Relaxed crystal structures

LaCd2SbO6 (R3), relaxed in HSE06:
{"group": "R3", "cell": {"a": 5.693, "c": 14.683}, "sites": [["Cd", "3a", 0, 0, 0], ["Sb", "3a", 0, 0, 0.4868], ["La", "3a", 0, 0, 0.2628], ["Cd", "3a", 0, 0, 0.7754], ["O", "9b", 0.592, 0.9873, 0.2241], ["O", "9b", 0.953, 0.3558, 0.7345]]}

LaCd2SbO6 (R-3), relaxed in r2SCAN:
{"group": "R-3", "cell": {"a": 5.597, "c": 16.379}, "sites": [["La", "3a", 0, 0, 0], ["Cd", "6c", 0, 0, 0.2049], ["Sb", "3b", 0, 0, 0.5], ["O", "18f", 0.017, 0.3937, 0.2349]]}

LaIn3O6 (R-3), relaxed in r2SCAN:
{"group": "R-3", "cell": {"a": 5.582, "c": 17.245}, "sites": [["La", "3a", 0, 0, 0], ["In", "6c", 0, 0, 0.1887], ["In", "3b", 0, 0, 0.5], ["O", "18f", -0.0178, 0.3457, 0.2324]]}

LaIn3O6 (R-3), relaxed in HSE06:
{"group": "R-3", "cell": {"a": 5.571, "c": 17.187}, "sites": [["La", "3a", 0, 0, 0], ["In", "6c", 0, 0, 0.189], ["In", "3b", 0, 0, 0.5], ["O", "18f", 0.9816, 0.3454, 0.2323]]}
